Relaxed crystal structures

CaCu2Ga5 (Immm), relaxed in r2SCAN:
{"group": "Immm", "cell": {"a": 3.955, "b": 7.096, "c": 9.701}, "sites": [["Ca", "2a", 0, 0, 0], ["Cu", "4j", 0.5, 0, 0.2534], ["Ga", "2d", 0.5, 0, 0.5], ["Ga", "8l", 0, 0.1915, 0.3514]]}

Cu2SnBr5 (I4/m), relaxed in r2SCAN:
{"group": "I4/m", "cell": {"a": 8.982, "c": 5.567}, "sites": [["Sn", "2a", 0, 0, 0], ["Cu", "4d", 0, 0.5, 0.25], ["Br", "2b", 0, 0, 0.5], ["Br", "8h", 0.3024, 0.1041, 0]]}

Cu2PtI5 (I4/m), relaxed in r2SCAN:
{"group": "I4/m", "cell": {"a": 8.863, "c": 5.929}, "sites": [["Pt", "2a", 0, 0, 0], ["Cu", "4d", 0, 0.5, 0.25], ["I", "2b", 0, 0, 0.5], ["I", "8h", 0.2839, 0.108, 0]]}

NiCu2Ga5 (R-3m), relaxed in r2SCAN:
{"group": "R-3m", "cell": {"a": 4.051, "c": 24.932}, "sites": [["Ni", "3a", 0, 0, 0], ["Cu", "6c", 0, 0, 0.197], ["Ga", "6c", 0, 0, 0.0935], ["Ga", "6c", 0, 0, 0.3021], ["Ga", "3b", 0, 0, 0.5]]}

Cu2VBr5 (I4/m), relaxed in r2SCAN:
{"group": "I4/m", "cell": {"a": 8.562, "c": 5.243}, "sites": [["V", "2a", 0, 0, 0], ["Cu", "4d", 0, 0.5, 0.25], ["Br", "2b", 0, 0, 0.5], ["Br", "8h", 0.2835, 0.1048, 0]]}

Cu2VBr5 (Cm), relaxed in r2SCAN:
{"group": "Cm", "cell": {"a": 12.845, "b": 3.854, "c": 9.512, "beta": 121.05}, "sites": [["V", "2a", 0, 0, 0], ["Cu", "2a", 0.1973, 0, 0.5504], ["Cu", "2a", 0.397, 0, 0.3315], ["Br", "2a", 0.5872, 0, 0.9135], ["Br", "2a", 0.3967, 0, 0.076], ["Br", "2a", 0.8072, 0, 0.7073], ["Br", "2a", 0.1904, 0, 0.2887], ["Br", "2a", 0.9946, 0, 0.4984]]}

Cu2RuBr5 (Cm), relaxed in revTPSS:
{"group": "Cm", "cell": {"a": 12.704, "b": 3.821, "c": 9.443, "beta": 121.79}, "sites": [["Ru", "2a", 0, 0, 0], ["Cu", "2a", 0.2007, 0, 0.5452], ["Cu", "2a", 0.4018, 0, 0.3221], ["Br", "2a", 0.5883, 0, 0.9212], ["Br", "2a", 0.4011, 0, 0.068], ["Br", "2a", 0.8143, 0, 0.7077], ["Br", "2a", 0.1929, 0, 0.2839], ["Br", "2a", 0.9973, 0, 0.4988]]}

Cu2RuI5 (Cm), relaxed in revTPSS:
{"group": "Cm", "cell": {"a": 13.425, "b": 4.068, "c": 9.948, "beta": 121.03}, "sites": [["Ru", "2a", 0, 0, 0], ["Cu", "2a", 0.2031, 0, 0.5461], ["Cu", "2a", 0.4032, 0, 0.3261], ["I", "2a", 0.5901, 0, 0.9168], ["I", "2a", 0.3996, 0, 0.068], ["I", "2a", 0.8143, 0, 0.7076], ["I", "2a", 0.1928, 0, 0.2821], ["I", "2a", 0.999, 0, 0.5017]]}

Cu2RuCl5 (Cm), relaxed in revTPSS:
{"group": "Cm", "cell": {"a": 12.142, "b": 3.635, "c": 8.993, "beta": 122.23}, "sites": [["Ru", "2a", 0, 0, 0], ["Cu", "2a", 0.2009, 0, 0.5476], ["Cu", "2a", 0.3963, 0, 0.3164], ["Cl", "2a", 0.5873, 0, 0.9241], ["Cl", "2a", 0.4037, 0, 0.069], ["Cl", "2a", 0.8154, 0, 0.7079], ["Cl", "2a", 0.1919, 0, 0.2846], ["Cl", "2a", 0.9962, 0, 0.4922]]}

Cu2VI5 (Cm), relaxed in revTPSS:
{"group": "Cm", "cell": {"a": 13.714, "b": 4.12, "c": 10.177, "beta": 121.03}, "sites": [["V", "2a", 0, 0, 0], ["Cu", "2a", 0.1989, 0, 0.5463], ["Cu", "2a", 0.4008, 0, 0.3333], ["I", "2a", 0.5889, 0, 0.9117], ["I", "2a", 0.3972, 0, 0.0771], ["I", "2a", 0.807, 0, 0.704], ["I", "2a", 0.1943, 0, 0.2893], ["I", "2a", 0.9973, 0, 0.4983]]}

Cu2VI5 (Cm), relaxed in r2SCAN:
{"group": "Cm", "cell": {"a": 13.787, "b": 4.142, "c": 10.212, "beta": 120.58}, "sites": [["V", "2a", 0, 0, 0], ["Cu", "2a", 0.1982, 0, 0.5467], ["Cu", "2a", 0.3992, 0, 0.3342], ["I", "2a", 0.588, 0, 0.9085], ["I", "2a", 0.3961, 0, 0.0783], ["I", "2a", 0.8042, 0, 0.7025], ["I", "2a", 0.1942, 0, 0.29], ["I", "2a", 0.9965, 0, 0.4968]]}

Cu2VI5 (Pm), relaxed in r2SCAN:
{"group": "Pm", "cell": {"a": 10.194, "b": 4.124, "c": 12.555, "beta": 104.13}, "sites": [["V", "1a", 0.9, 0, 0.2], ["V", "1b", 0.5886, 0.5, 0.2955], ["Cu", "1a", 0.4681, 0, 0.608], ["Cu", "1b", 0.1646, 0.5, 0.7119], ["Cu", "1a", 0.8489, 0, 0.803], ["Cu", "1a", 0.2487, 0, 0.0096], ["I", "1a", 0.9944, 0, 0.007], ["I", "1b", 0.7062, 0.5, 0.1115], ["I", "1a", 0.401, 0, 0.2126], ["I", "1b", 0.0734, 0.5, 0.2932], ["I", "1a", 0.7782, 0, 0.382], ["I", "1b", 0.5059, 0.5, 0.495], ["I", "1a", 0.2104, 0, 0.6038], ["I", "1b", 0.9091, 0.5, 0.7012], ["I", "1a", 0.6024, 0, 0.8051], ["I", "1b", 0.3105, 0.5, 0.9107]]}

Cu2VI5 (Cm), relaxed in r2SCAN:
{"group": "Cm", "cell": {"a": 13.981, "b": 4.126, "c": 26.652, "beta": 92.77}, "sites": [["V", "2a", 0.1, 0, 0.1], ["V", "2a", 0.5642, 0, 0.2337], ["V", "2a", 0.0253, 0, 0.3672], ["Cu", "2a", 0.4102, 0, 0.5821], ["Cu", "2a", 0.8746, 0, 0.7191], ["Cu", "2a", 0.8128, 0, 0.99], ["Cu", "2a", 0.6688, 0, 0.5155], ["Cu", "2a", 0.614, 0, 0.7861], ["Cu", "2a", 0.086, 0, 0.9213], ["I", "2a", -0.0005, 0, 0.0061], ["I", "2a", 0.4774, 0, 0.1348], ["I", "2a", 0.9413, 0, 0.2664], ["I", "2a", 0.4046, 0, 0.3939], ["I", "2a", 0.8547, 0, 0.5302], ["I", "2a", 0.3242, 0, 0.6661], ["I", "2a", 0.794, 0, 0.8022], ["I", "2a", 0.2682, 0, 0.9369], ["I", "2a", 0.7284, 0, 0.0751], ["I", "2a", 0.1876, 0, 0.2008], ["I", "2a", 0.6507, 0, 0.3325], ["I", "2a", 0.1259, 0, 0.4605], ["I", "2a", 0.5902, 0, 0.5986], ["I", "2a", 0.0594, 0, 0.734], ["I", "2a", 0.5281, 0, 0.8705]]}
